Relaxed structures from a DFT study of an O vacancy near the interface of amorphous HfO2 on amorphous InGaZn4O7

They can include metastable forms and reference structures, such as a clean host or a free molecule. Learned potentials proposed many of the starting structures, and made any amorphous part.

A periodic cell (Ga11Hf40In11O156Zn44, charge +2), relaxed in r2SCAN:
262
Lattice="11 0 0 0 11 0 0 0 26.5684" pbc="T T T"
O 4.346 8.61 0.164
O 10.896 7.144 0.596
O 2.898 6.5 0.675
In 1.539 2.535 0.8
O 9.694 9.539 0.899
O 6.731 8.993 0.952
Zn 0.158 10.815 1.062
Zn 7.31 7.138 1.163
O 6.152 5.57 1.315
Zn 5.886 1.809 1.437
O 1.317 4.473 1.467
Zn 2.825 8.38 1.502
O 1.822 9.971 1.581
In 7.964 10.536 1.608
O 5.153 10.997 1.559
O 10.89 1.614 1.983
Zn 4.408 6.042 1.972
Zn 3.309 0.062 2.184
Zn 10.161 7.985 2.219
O 7.81 1.474 2.304
O 2.655 1.887 2.444
O 5.428 3.262 2.588
O 8.923 4.155 2.649
Zn 5.522 9.167 2.583
Ga 9.325 2.389 2.736
Zn 6.949 4.391 2.683
O 8.42 7.283 2.803
O 4.231 7.81 2.889
Zn 1.482 5.177 3.219
O 3.46 5.426 3.613
O 7.062 9.98 3.602
Zn 1.004 1.86 3.683
In 3.757 3.232 3.732
O 0.136 6.516 3.655
O 10.28 9.18 3.927
O 4.028 10.579 4.02
In 9.075 5.724 4.114
Zn 5.817 0.284 4.38
O 1.743 3.527 4.436
O 9.989 1.895 4.478
Zn 8.225 8.707 4.472
O 7.126 4.9 4.61
Ga 3.634 7.044 4.621
O 2.213 8.358 4.586
Zn 10.178 10.963 4.692
Ga 0.431 7.96 4.774
O 5.053 2.082 5.029
O 1.31 0.318 5.073
Ga 2.764 10.036 5.167
Zn 6.397 3.382 5.449
O 8.313 7.21 5.683
O 5.08 7.394 5.708
Zn 1.087 4.693 5.91
O 10.091 4.969 5.856
Zn 9.603 3.075 6.071
Zn 6.566 6.162 6.076
O 8.938 10.422 6.088
O 2.424 6.096 6.263
O 6.048 10.866 6.386
Ga 1.23 1.355 6.628
O 0.135 7.945 6.586
O 7.81 2.439 6.714
Zn 5.418 9.004 6.711
Zn 4.711 1.321 6.761
Ga 7.732 0.526 6.922
O 0.49 2.99 6.918
O 5.415 4.527 6.876
O 3.329 9.502 6.883
In 9.521 6.567 7.317
Zn 10.216 9.575 7.332
O 2.897 1.152 7.407
Zn 3.767 5.306 7.459
Zn 2.034 7.663 7.546
O 0.204 0.258 7.712
O 7.708 5.516 7.979
O 6.413 8.348 8.318
In 6.674 3.648 8.382
O 5.296 2.039 8.489
Ga 2.71 10.463 8.455
O 7.785 0.288 8.735
Zn 0.69 3.889 8.695
O 10.771 5.595 8.732
O 9.446 8.401 8.739
O 3.554 6.887 8.837
O 2.654 4.15 8.88
O 1.565 9.056 8.892
Zn 3.372 2.36 9.185
Ga 0.309 0.918 9.435
Zn 4.688 8.362 9.383
Zn 5.825 0.553 9.572
In 6.798 6.469 9.581
O 4.272 10.258 9.57
O 2.108 0.763 9.842
O 10.74 2.591 9.799
In 7.763 9.358 9.776
O 5.414 4.91 10.037
In 10.976 8.917 10.259
Zn 8.351 1.339 10.444
O 7.441 3.107 10.395
In 3.353 5.493 10.422
O 10.2 10.874 10.41
Ga 10.354 5.915 10.465
O 6.092 8.014 10.819
O 8.498 6.13 10.865
O 4.121 2.123 11.019
O 0.587 7.126 11.107
O 6.959 10.986 11.06
Zn 5.631 3.347 11.295
O 8.998 8.893 11.495
In 3.423 10.975 11.479
Zn 8.48 4.268 11.599
Zn 10.839 2.627 11.744
O 10.485 4.55 11.717
O 1.71 9.807 12.027
O 2.362 4.572 12.109
O 3.779 6.87 12.12
Zn 2.101 7.939 12.188
O 9.193 1.567 12.312
Zn 9.571 10.601 12.288
Zn 2.783 2.665 12.406
Zn 8.389 7.392 12.512
Ga 5.246 7.96 12.518
O 4.811 9.757 12.634
Zn 6.562 10.722 12.908
O 1.071 1.868 12.998
O 5.149 3.991 13.14
Zn 0.624 5.414 13.089
O 3.705 0.977 13.368
O 6.62 7.044 13.372
O 8.231 4.103 13.527
Zn 3.581 5.251 13.502
O 6.704 1.571 13.736
Zn 1.211 10.761 13.745
O 1.492 7.071 13.812
Ga 8.417 2.282 13.874
Zn 6.539 5.082 13.884
O 9.596 6.678 13.867
O 10.303 9.945 13.96
O 7.313 9.584 14.285
Zn 10.823 8.068 14.373
Hf 4.917 2.163 14.484
O 10.985 4.302 14.644
Zn 4.21 10.234 14.577
O 2.962 3.108 14.712
O 4.618 8.171 14.756
Hf 0.937 2.529 14.987
O 2.383 9.677 15.032
O 9.604 1.757 15.216
Hf 9.31 5.262 15.311
O 3.237 5.701 15.441
O 7.267 5.895 15.531
Hf 2.687 7.678 15.453
Hf 6.626 7.866 15.456
Hf 8.872 10.26 15.466
O 1.034 0.676 15.578
O 4.835 0.699 15.897
O 5.27 3.602 15.923
O 8.574 8.339 16.144
O 8.182 3.818 16.228
O 0.722 7.941 16.176
O 7.667 0.567 16.466
Hf 3.394 4.104 16.562
O 1.626 3.16 16.842
O 10.325 9.977 16.809
O 6.063 9.307 16.936
Hf 1.373 10.197 16.944
O 5.553 6.717 17.014
O 9.78 6.014 17.091
Hf 8.754 2.174 17.239
Hf 6.557 4.795 17.309
O 3.003 8.42 17.335
Hf 5.916 0.312 17.61
Hf 10.217 7.942 17.574
O 1.89 0.672 18.15
O 10.182 3.53 18.138
Hf 4.829 8.224 18.093
O 4.571 4.4 18.249
O 10.105 1.043 18.35
O 7.139 2.857 18.26
Hf 0.815 2.288 18.604
O 7.629 5.766 18.706
O 0.599 9.153 18.697
O 4.726 10.133 18.845
O 7.434 0.323 19.006
O 8.835 8.652 18.987
O 5.049 1.652 19.17
Hf 9.482 5.125 19.211
O 0.162 6.562 19.228
O 2.085 3.919 19.321
Hf 9.263 10.652 19.623
O 5.618 7.533 19.839
Hf 4.072 3.392 20.016
Hf 7.096 2.068 20.296
O 8.535 3.63 20.38
Hf 1.519 5.539 20.43
Hf 7.637 7.778 20.386
Hf 4.303 0.122 20.516
Hf 1.139 8.876 20.545
O 0.444 2.042 20.584
O 2.621 7.42 20.664
O 2.379 10.421 20.677
O 8.843 1.141 20.897
O 10.719 4.677 20.941
O 3.23 1.818 21.047
O 8.84 6.405 21.007
O 5.8 3.527 21.055
O 10.782 10.363 21.058
O 3.393 4.896 21.345
O 8.242 9.57 21.305
O 6.055 0.624 21.447
Hf 9.82 2.766 21.673
Hf 4.597 7.407 21.688
O 4.67 9.492 21.779
Hf 1.512 0.878 21.89
O 10.934 7.874 22.043
O 6.628 8.031 22.221
O 1.279 5.789 22.506
O 5.657 5.917 22.614
Hf 10.004 5.952 22.641
O 7.764 2.585 22.69
Hf 6.489 10.093 22.719
O 1.53 3.03 22.88
Hf 9.862 9.88 22.902
Hf 6.419 4.101 22.983
O 1.429 9.646 22.986
O 10.757 1.091 23.053
O 10.149 3.943 23.339
Hf 2.767 4.449 23.28
O 3.527 7.429 23.395
O 8.135 5.491 23.512
Hf 1.478 7.632 23.519
O 4.545 3.435 23.624
O 8.217 10.878 23.583
O 2.537 0.835 23.684
O 8.855 8.191 23.749
Hf 7.017 7.128 24.135
O 5.667 0.608 24.238
O 6.009 8.944 24.528
Hf 0.336 2.49 24.568
O 10.886 6.72 24.569
Hf 7.662 1.498 24.684
O 10.688 9.726 24.808
Hf 4.042 1.819 24.87
O 2.387 5.718 24.862
O 7.075 3.567 25.004
Zn 8.999 4.15 25.038
Hf 1.79 10.424 24.954
O 9.426 2.084 25.232
O 5.525 6.113 25.246
O 2.064 8.433 25.314
O 2.313 2.984 25.394
Hf 3.851 7.177 25.493
Hf 9.791 8.133 25.706
O 3.591 0.023 25.839
O 10.883 4.132 25.822
O 8.108 7.074 25.934
O 0.828 0.92 26.022
Hf 5.5 10.175 26.138
O 7.209 0.41 26.343
Zn 5.828 4.403 26.308
O 4.988 2.617 26.422
Hf 1.03 5.677 26.446

A periodic cell (Ga11Hf40In11O156Zn44, charge +2), relaxed in HSE06:
262
Lattice="11 0 0 0 11 0 0 0 26.5684" pbc="T T T"
O 4.367 8.586 0.113
O 2.91 6.483 0.641
O 10.903 7.127 0.574
In 1.562 2.523 0.808
O 6.741 8.974 0.943
O 9.708 9.522 0.904
Zn 7.327 7.118 1.146
Zn 0.171 10.807 1.073
O 6.159 5.556 1.307
Zn 5.902 1.784 1.426
O 1.325 4.462 1.446
Zn 2.848 8.375 1.454
O 1.848 9.968 1.548
O 5.157 10.973 1.537
In 7.97 10.512 1.585
O 10.924 1.609 1.982
Zn 4.418 6.052 1.96
Zn 3.322 0.057 2.201
Zn 10.182 7.957 2.219
O 7.854 1.442 2.269
O 2.675 1.885 2.442
O 5.461 3.226 2.595
O 8.947 4.133 2.647
Zn 5.53 9.165 2.569
Ga 9.349 2.369 2.721
Zn 6.966 4.38 2.676
O 8.446 7.239 2.794
O 4.221 7.816 2.869
Zn 1.512 5.168 3.198
O 3.49 5.417 3.594
O 7.079 9.957 3.59
Zn 1.021 1.857 3.701
In 3.788 3.219 3.723
O 0.155 6.506 3.664
O 10.282 9.165 3.948
O 4.034 10.574 4.041
In 9.106 5.687 4.116
Zn 5.831 0.244 4.415
O 1.78 3.527 4.417
Zn 8.236 8.641 4.41
O 10.007 1.884 4.46
O 7.162 4.876 4.593
Ga 3.629 7.042 4.607
O 2.212 8.364 4.595
Zn 10.169 10.953 4.721
Ga 0.435 7.947 4.792
O 5.062 2.081 5.04
O 1.331 0.32 5.103
Ga 2.77 10.028 5.188
Zn 6.428 3.367 5.468
O 8.341 7.184 5.678
O 5.091 7.407 5.672
Zn 1.104 4.668 5.893
O 10.112 4.955 5.866
Zn 6.582 6.167 6.02
Zn 9.627 3.05 6.071
O 2.437 6.098 6.198
O 8.983 10.484 6.164
O 6.077 10.844 6.402
O 0.144 7.936 6.604
Ga 1.265 1.327 6.671
O 7.834 2.438 6.733
Zn 4.736 1.293 6.768
Zn 5.408 8.982 6.752
O 0.51 2.957 6.911
O 5.486 4.563 6.854
O 3.307 9.494 6.913
Ga 7.732 0.535 6.99
In 9.541 6.553 7.331
Zn 3.799 5.306 7.354
Zn 10.215 9.569 7.375
O 2.928 1.119 7.459
Zn 2.053 7.674 7.54
O 0.312 0.202 7.784
O 7.764 5.523 8.032
O 5.367 2.049 8.449
In 6.699 3.683 8.389
O 6.404 8.347 8.364
Ga 2.689 10.437 8.513
Zn 0.739 3.885 8.686
O 2.719 4.115 8.737
O 3.594 6.893 8.739
O 7.812 0.289 8.795
O 10.829 5.611 8.758
O 9.434 8.397 8.768
O 1.578 9.012 8.976
Zn 3.429 2.351 9.142
Ga 0.339 0.918 9.488
Zn 4.68 8.345 9.458
In 6.828 6.507 9.592
O 4.241 10.231 9.641
Zn 5.707 0.662 9.751
O 10.781 2.599 9.795
In 7.716 9.389 9.802
O 2.13 0.768 9.926
O 5.475 4.917 9.992
In 3.428 5.488 10.268
In 10.944 8.907 10.289
Zn 8.299 1.364 10.447
O 7.437 3.132 10.405
Ga 10.368 5.896 10.479
O 10.255 10.874 10.471
O 4.3 1.964 10.935
O 8.511 6.119 10.865
O 6.095 8.03 10.875
O 6.933 0.002 11.123
Zn 5.628 3.386 11.315
O 0.468 7.154 11.253
O 8.963 8.914 11.487
In 3.385 10.89 11.544
Zn 8.472 4.268 11.62
Zn 10.815 2.635 11.745
O 2.479 4.406 11.748
O 10.473 4.55 11.746
O 3.774 6.924 11.912
O 1.716 9.719 12.115
Zn 2.79 2.574 12.162
O 9.131 1.622 12.319
Zn 2.059 7.818 12.265
Zn 9.463 10.64 12.27
Zn 8.392 7.379 12.458
Ga 5.181 7.953 12.593
O 4.749 9.787 12.799
O 1.1 1.898 12.94
Zn 6.472 10.814 12.975
O 5.102 4.091 13.131
Zn 0.328 5.513 13.223
Zn 3.35 5.192 13.305
O 3.669 1.161 13.407
O 6.678 7.117 13.372
O 8.171 4.131 13.548
Zn 1.116 10.709 13.746
O 6.579 1.685 13.781
O 1.904 6.537 13.844
O 9.678 6.6 13.825
Ga 8.326 2.308 13.881
Zn 6.494 5.173 13.881
O 10.197 10.023 13.946
O 7.26 9.697 14.355
Hf 4.842 2.398 14.552
Zn 10.351 8.194 14.596
Zn 4.05 10.484 14.626
O 2.929 3.507 14.748
O 10.843 4.168 14.689
O 4.563 7.808 14.666
Hf 1.08 2.598 14.918
O 2.382 9.626 15.005
O 9.378 1.602 15.237
Hf 9.232 5.226 15.372
Hf 6.586 7.896 15.447
O 1.061 0.71 15.486
O 7.256 5.924 15.543
Hf 2.649 7.585 15.485
Hf 8.811 10.438 15.48
O 4.723 0.889 15.963
O 5.162 3.815 16.02
O 0.64 7.941 16.033
O 8.637 8.326 15.999
O 8.117 3.806 16.259
O 7.536 0.598 16.553
O 2.848 5.959 16.612
O 1.568 3.054 16.841
O 5.904 9.356 16.838
O 10.29 9.987 16.764
Hf 3.272 4.162 16.925
Hf 1.364 10.201 16.884
O 9.745 6.012 17.119
O 5.642 6.8 17.073
Hf 8.674 2.183 17.31
O 2.964 8.662 17.292
Hf 6.517 4.851 17.377
Hf 5.826 0.338 17.627
Hf 10.202 7.953 17.556
O 1.854 0.64 18.121
Hf 4.734 8.251 18.073
O 10.141 3.518 18.16
O 10.066 1.026 18.341
O 7.14 2.957 18.358
O 4.699 4.428 18.425
Hf 0.765 2.233 18.574
O 0.586 9.123 18.633
O 7.636 5.87 18.799
O 8.787 8.657 18.921
O 4.813 10.095 18.924
O 7.416 0.409 19.016
O 2.198 3.94 19.142
O 5.011 1.635 19.187
Hf 9.483 5.129 19.241
O 0.164 6.571 19.232
Hf 9.203 10.643 19.634
O 5.566 7.539 19.822
Hf 4.101 3.357 20.08
Hf 7.614 7.698 20.304
Hf 7.122 2.081 20.363
O 8.559 3.65 20.443
Hf 1.552 5.531 20.376
Hf 1.127 8.856 20.484
Hf 4.317 0.098 20.56
O 0.499 2.038 20.572
O 2.618 7.399 20.625
O 2.387 10.382 20.662
O 8.875 1.148 20.908
O 10.776 4.653 20.902
O 8.889 6.418 21.007
O 10.783 10.339 21.015
O 3.241 1.777 21.101
O 5.805 3.507 21.109
O 3.343 4.835 21.342
O 8.235 9.546 21.26
O 6.073 0.604 21.458
Hf 9.881 2.758 21.67
Hf 4.618 7.414 21.677
O 4.681 9.484 21.817
Hf 1.521 0.835 21.896
O 10.95 7.891 22.032
O 6.648 7.995 22.173
O 1.281 5.8 22.468
O 5.645 5.905 22.591
Hf 10.025 5.946 22.631
O 7.741 2.564 22.691
Hf 6.539 10.05 22.688
O 1.5 3.016 22.889
Hf 9.892 9.853 22.882
O 10.762 1.077 23.032
Hf 6.423 4.105 23.014
O 1.418 9.67 22.984
O 10.148 3.948 23.318
Hf 2.739 4.431 23.277
O 3.519 7.418 23.372
O 8.137 5.483 23.497
Hf 1.482 7.637 23.496
O 4.527 3.446 23.638
O 8.24 10.855 23.561
O 2.526 0.836 23.698
O 8.867 8.185 23.731
Hf 7.037 7.122 24.118
O 5.681 0.61 24.243
O 10.893 6.72 24.543
O 6.049 8.94 24.492
Hf 0.342 2.463 24.576
Hf 7.668 1.473 24.654
O 2.377 5.712 24.838
O 10.699 9.709 24.797
Hf 4.053 1.811 24.868
O 7.084 3.548 25.004
Zn 9.007 4.128 25.022
Hf 1.802 10.417 24.961
O 9.429 2.078 25.21
O 5.539 6.101 25.217
O 2.076 8.422 25.29
O 2.314 2.971 25.407
Hf 3.854 7.153 25.461
Hf 9.805 8.124 25.694
O 3.61 0.008 25.817
O 10.891 4.123 25.797
O 8.123 7.068 25.914
O 0.835 0.91 26.021
Hf 5.517 10.162 26.116
O 7.228 0.382 26.322
Zn 5.831 4.391 26.302
O 4.99 2.606 26.42
Hf 1.036 5.659 26.429

A periodic cell (Ga11Hf40In11O156Zn44, charge +2), relaxed in HSE06:
262
Lattice="11 0 0 0 11 0 0 0 26.5684" pbc="T T T"
O 4.348 8.61 0.14
O 10.899 7.144 0.583
O 2.898 6.502 0.65
In 1.538 2.54 0.795
O 6.729 8.991 0.943
O 9.691 9.541 0.901
Zn 7.311 7.131 1.149
Zn 0.16 10.822 1.055
O 6.142 5.567 1.312
Zn 5.886 1.802 1.424
O 1.324 4.477 1.444
Zn 2.823 8.389 1.463
O 5.142 10.993 1.545
O 1.822 9.978 1.578
In 7.956 10.528 1.59
O 10.9 1.627 1.975
Zn 4.398 6.059 1.963
Zn 3.302 0.076 2.192
Zn 10.162 7.974 2.215
O 7.83 1.456 2.28
O 2.653 1.903 2.433
O 5.429 3.243 2.591
Zn 5.515 9.18 2.565
Ga 9.328 2.383 2.723
O 8.915 4.144 2.657
Zn 6.936 4.392 2.684
O 8.427 7.261 2.797
O 4.214 7.826 2.874
Zn 1.488 5.175 3.199
O 3.466 5.435 3.611
O 7.059 9.973 3.591
Zn 1.005 1.871 3.685
In 3.76 3.235 3.721
O 0.135 6.506 3.663
O 10.278 9.169 3.936
O 4.014 10.583 4.027
In 9.073 5.707 4.113
Zn 5.804 0.268 4.397
O 1.755 3.537 4.422
Zn 8.223 8.672 4.428
O 9.992 1.893 4.461
O 7.124 4.892 4.607
Ga 3.639 7.06 4.6
O 2.207 8.353 4.615
Zn 10.172 10.96 4.695
Ga 0.424 7.947 4.781
O 5.037 2.099 5.035
O 1.31 0.323 5.083
Ga 2.756 10.036 5.177
Zn 6.391 3.386 5.473
O 8.31 7.194 5.677
O 5.078 7.408 5.688
Zn 1.083 4.68 5.905
O 10.083 4.96 5.85
Zn 9.606 3.062 6.063
Zn 6.554 6.165 6.052
O 8.942 10.457 6.102
O 2.413 6.081 6.285
O 6.049 10.875 6.391
Ga 1.231 1.341 6.646
O 0.112 7.931 6.587
O 7.808 2.442 6.726
Zn 5.407 9.005 6.728
Zn 4.704 1.33 6.765
Ga 7.725 0.535 6.937
O 0.492 2.977 6.918
O 5.428 4.545 6.895
O 3.332 9.516 6.89
In 9.51 6.547 7.31
Zn 10.195 9.569 7.321
O 2.895 1.145 7.42
Zn 3.76 5.301 7.476
Zn 2.02 7.642 7.556
O 0.223 0.236 7.729
O 7.717 5.51 8.012
O 6.399 8.344 8.337
In 6.674 3.657 8.393
O 5.304 2.049 8.49
Ga 2.707 10.452 8.47
O 7.779 0.277 8.744
Zn 0.685 3.883 8.701
O 10.757 5.591 8.736
O 9.417 8.397 8.726
O 2.655 4.143 8.902
O 3.549 6.877 8.862
O 1.564 9.041 8.899
Zn 3.373 2.35 9.194
Ga 0.325 0.897 9.449
Zn 4.681 8.353 9.407
Zn 5.814 0.548 9.567
In 6.803 6.465 9.593
O 4.266 10.251 9.587
O 10.763 2.569 9.806
In 7.743 9.356 9.781
O 2.119 0.747 9.852
O 5.419 4.915 10.045
In 10.938 8.892 10.209
O 7.437 3.109 10.395
In 3.368 5.484 10.431
O 10.231 10.846 10.422
Zn 8.33 1.336 10.459
Ga 10.345 5.912 10.467
O 6.094 7.998 10.826
O 8.495 6.123 10.871
O 4.123 2.111 11.025
O 0.552 7.146 11.106
O 6.95 10.981 11.059
Zn 5.626 3.343 11.298
O 8.977 8.889 11.478
In 3.435 10.975 11.496
Zn 8.487 4.264 11.6
Zn 10.84 2.621 11.748
O 10.491 4.548 11.71
O 2.375 4.581 12.107
O 3.776 6.883 12.114
O 1.755 9.825 12.075
Zn 2.082 7.942 12.182
O 9.195 1.556 12.312
Zn 9.59 10.579 12.285
Zn 2.795 2.674 12.418
Zn 8.386 7.39 12.513
Ga 5.243 7.96 12.521
O 4.82 9.756 12.647
Zn 6.558 10.729 12.913
O 1.081 1.889 13.01
O 5.149 3.996 13.145
Zn 0.615 5.416 13.099
O 3.729 0.985 13.375
O 6.612 7.05 13.38
O 8.232 4.096 13.527
Zn 3.582 5.267 13.502
O 6.708 1.574 13.741
O 1.495 7.077 13.817
Zn 1.222 10.755 13.769
Ga 8.419 2.278 13.868
Zn 6.547 5.082 13.891
O 9.598 6.671 13.868
O 10.301 9.941 13.97
O 7.323 9.589 14.293
Zn 10.821 8.062 14.384
Hf 4.926 2.173 14.493
Zn 4.212 10.238 14.592
O 2.97 3.103 14.728
O 10.984 4.301 14.652
O 4.615 8.171 14.772
Hf 0.941 2.533 14.993
O 2.397 9.689 15.086
O 9.593 1.771 15.22
Hf 9.307 5.262 15.317
O 3.231 5.703 15.445
O 7.273 5.899 15.534
Hf 2.688 7.681 15.467
Hf 6.63 7.871 15.458
Hf 8.874 10.256 15.478
O 1.013 0.68 15.582
O 4.85 0.714 15.904
O 5.272 3.62 15.924
O 8.582 8.338 16.143
O 8.178 3.83 16.24
O 0.723 7.959 16.182
O 7.678 0.566 16.481
Hf 3.394 4.108 16.563
O 1.628 3.164 16.845
O 10.316 9.977 16.833
O 6.068 9.312 16.934
O 5.574 6.722 17.019
Hf 1.358 10.204 16.953
O 9.785 6.02 17.09
Hf 8.757 2.182 17.236
Hf 6.559 4.8 17.311
O 3.012 8.367 17.356
Hf 5.923 0.312 17.611
Hf 10.222 7.942 17.582
O 10.184 3.533 18.13
Hf 4.84 8.225 18.093
O 1.878 0.68 18.151
O 4.57 4.399 18.248
O 7.139 2.85 18.257
O 10.095 1.054 18.358
Hf 0.811 2.296 18.604
O 7.634 5.768 18.709
O 0.613 9.142 18.701
O 4.723 10.136 18.835
O 7.427 0.318 19.018
O 8.841 8.654 18.994
O 5.051 1.651 19.172
Hf 9.482 5.122 19.21
O 0.161 6.552 19.225
O 2.089 3.922 19.316
Hf 9.257 10.657 19.624
O 5.626 7.54 19.842
Hf 4.072 3.393 20.012
Hf 7.093 2.068 20.293
O 8.539 3.624 20.372
Hf 1.518 5.54 20.424
Hf 7.645 7.777 20.387
Hf 4.307 0.125 20.509
O 0.443 2.049 20.584
Hf 1.146 8.888 20.553
O 2.616 7.419 20.677
O 2.384 10.43 20.684
O 8.839 1.142 20.898
O 10.719 4.676 20.935
O 3.233 1.818 21.039
O 5.799 3.529 21.049
O 8.848 6.404 21.002
O 10.78 10.362 21.054
O 3.383 4.887 21.339
O 8.246 9.57 21.307
O 6.051 0.626 21.445
Hf 9.815 2.762 21.668
Hf 4.605 7.42 21.687
O 4.681 9.496 21.771
Hf 1.516 0.892 21.886
O 10.939 7.872 22.04
O 6.633 8.034 22.217
O 1.275 5.786 22.498
O 5.658 5.924 22.609
Hf 10.012 5.946 22.628
O 7.759 2.591 22.684
Hf 6.495 10.096 22.713
O 1.531 3.025 22.883
Hf 9.863 9.885 22.899
O 10.762 1.091 23.049
Hf 6.417 4.108 22.973
O 1.427 9.642 22.978
O 10.15 3.943 23.327
Hf 2.765 4.447 23.268
O 3.528 7.434 23.387
O 8.138 5.499 23.501
Hf 1.479 7.628 23.509
O 4.542 3.443 23.621
O 8.219 10.884 23.578
O 2.538 0.834 23.677
O 8.856 8.208 23.754
Hf 7.027 7.135 24.131
O 5.672 0.613 24.233
O 6.016 8.95 24.514
Hf 0.334 2.489 24.565
O 10.887 6.724 24.559
Hf 7.657 1.502 24.674
O 2.387 5.723 24.843
O 10.697 9.727 24.803
Hf 4.04 1.821 24.863
Hf 1.792 10.425 24.938
O 7.074 3.571 24.986
Zn 9 4.148 25.02
O 9.421 2.094 25.22
O 5.53 6.125 25.237
O 2.067 8.434 25.298
O 2.314 2.98 25.398
Hf 3.852 7.179 25.474
Hf 9.798 8.138 25.698
O 3.596 0.022 25.816
O 10.888 4.134 25.808
O 8.118 7.076 25.926
O 0.833 0.924 26.012
Hf 5.501 10.177 26.127
O 7.207 0.409 26.333
Zn 5.826 4.408 26.292
O 4.995 2.616 26.406
Hf 1.031 5.679 26.427
